Relaxed surfaces of LiBaP (P63/mmc)

Miller indices refer to the conventional cell with roughly a = 4.5 Å, c = 8.8 Å. A slab's termination, or an adsorbate's site, needn't be the most stable one. Unless it was free, the lattice is the bulk crystal's, which may come from another functional.

A (10-10) slab with O added as an adsorbate (8 Ba, 8 Li, 1 O and 8 P atoms), relaxed in RPBE with the first 16 atoms held:
25
Lattice="-9.1219 0 0 -4.5609 -8.8339 0 0 0 25.0164" pbc="T T F"
Li -11.402 -6.625 6.83
Li -6.841 -6.625 6.83
P -9.122 -6.625 7.991
P -4.561 -6.625 7.991
Ba -11.402 -8.81 9.3
Ba -6.841 -8.81 9.3
Ba -11.402 -4.441 9.3
Ba -6.841 -4.441 9.3
Li -9.122 -6.625 10.579
Li -4.561 -6.625 10.579
P -9.122 -2.208 10.684
P -4.561 -2.208 10.684
P -11.402 -6.625 11.833
P -6.841 -6.625 11.833
Li -6.841 -2.208 11.937
Li -2.28 -2.208 11.937
Ba -4.587 -8.763 13.155
Ba -9.147 -4.488 13.155
Ba -4.62 -4.274 13.331
Ba -4.621 -0.14 13.33
P -6.946 -2.209 14.445
P -1.924 -2.209 14.448
O -5.322 -2.204 14.989
Li -9.034 -2.209 15.75
Li -3.791 -2.206 15.868

A (10-10) slab with O added as an adsorbate (8 Ba, 8 Li, 1 O and 8 P atoms), relaxed in RPBE with the first 16 atoms held:
25
Lattice="-9.1219 0 0 -4.5609 -8.8339 0 0 0 25.0164" pbc="T T F"
Li -11.402 -6.625 6.83
Li -6.841 -6.625 6.83
P -9.122 -6.625 7.991
P -4.561 -6.625 7.991
Ba -11.402 -8.81 9.3
Ba -6.841 -8.81 9.3
Ba -11.402 -4.441 9.3
Ba -6.841 -4.441 9.3
Li -9.122 -6.625 10.579
Li -4.561 -6.625 10.579
P -9.122 -2.208 10.684
P -4.561 -2.208 10.684
P -11.402 -6.625 11.833
P -6.841 -6.625 11.833
Li -6.841 -2.208 11.937
Li -2.28 -2.208 11.937
Ba -9.234 -8.766 13.288
Ba -9.235 -4.486 13.289
Ba -4.561 -4.389 13.272
Ba -9.117 -0.027 13.272
O -11.112 -6.628 13.505
P -6.844 -2.262 14.526
P -2.282 -2.155 14.526
Li -9.117 -2.228 15.695
Li -4.555 -2.19 15.695

A (10-10) slab with O added as an adsorbate (8 Ba, 8 Li, 1 O and 8 P atoms), relaxed in RPBE with the first 16 atoms held:
25
Lattice="-9.1219 0 0 -4.5609 -8.8339 0 0 0 25.0164" pbc="T T F"
Li -11.402 -6.625 6.83
Li -6.841 -6.625 6.83
P -9.122 -6.625 7.991
P -4.561 -6.625 7.991
Ba -11.402 -8.81 9.3
Ba -6.841 -8.81 9.3
Ba -11.402 -4.441 9.3
Ba -6.841 -4.441 9.3
Li -9.122 -6.625 10.579
Li -4.561 -6.625 10.579
P -9.122 -2.208 10.684
P -4.561 -2.208 10.684
P -11.402 -6.625 11.833
P -6.841 -6.625 11.833
Li -6.841 -2.208 11.937
Li -2.28 -2.208 11.937
Ba -13.62 -8.814 13.282
Ba -9.179 -8.82 13.281
Ba -4.481 -4.456 13.284
Ba -9.195 -4.45 13.283
O -11.41 -6.558 13.522
P -6.834 -2.265 14.519
P -2.272 -2.147 14.52
Li -9.104 -2.207 15.69
Li -4.559 -2.215 15.69

A (10-10) slab with O added as an adsorbate (8 Ba, 8 Li, 1 O and 8 P atoms), relaxed in RPBE with the first 16 atoms held:
25
Lattice="-9.1219 0 0 -4.5609 -8.8339 0 0 0 25.0164" pbc="T T F"
Li -11.402 -6.625 6.83
Li -6.841 -6.625 6.83
P -9.122 -6.625 7.991
P -4.561 -6.625 7.991
Ba -11.402 -8.81 9.3
Ba -6.841 -8.81 9.3
Ba -11.402 -4.441 9.3
Ba -6.841 -4.441 9.3
Li -9.122 -6.625 10.579
Li -4.561 -6.625 10.579
P -9.122 -2.208 10.684
P -4.561 -2.208 10.684
P -11.402 -6.625 11.833
P -6.841 -6.625 11.833
Li -6.841 -2.208 11.937
Li -2.28 -2.208 11.937
Ba -4.705 -4.458 13.169
Ba -8.959 -0.043 13.206
Ba -4.467 -0.027 13.299
Ba -9.071 -4.261 13.407
P -6.794 -2.168 14.448
P -2.461 -2.48 14.452
O -3.005 -1.118 15.489
Li -4.641 -2.08 15.725
Li -1.353 -1.584 16.216

A (10-10) slab (8 Ba, 8 Li and 8 P atoms), relaxed in RPBE with the first 16 atoms held:
24
Lattice="-9.1219 0 0 -4.5609 -8.8339 0 0 0 25.0164" pbc="T T F"
Li -11.402 -6.625 6.83
Li -6.841 -6.625 6.83
P -9.122 -6.625 7.991
P -4.561 -6.625 7.991
Ba -11.402 -8.81 9.3
Ba -6.841 -8.81 9.3
Ba -11.402 -4.441 9.3
Ba -6.841 -4.441 9.3
Li -9.122 -6.625 10.579
Li -4.561 -6.625 10.579
P -9.122 -2.208 10.684
P -4.561 -2.208 10.684
P -11.402 -6.625 11.833
P -6.841 -6.625 11.833
Li -6.841 -2.208 11.937
Li -2.28 -2.208 11.937
Ba -9.129 -4.394 13.216
Ba -4.566 -4.394 13.215
Ba -9.129 -0.024 13.214
Ba -4.566 -0.023 13.217
P -6.834 -2.213 14.53
P -2.271 -2.213 14.523
Li -9.112 -2.209 15.691
Li -4.553 -2.21 15.686
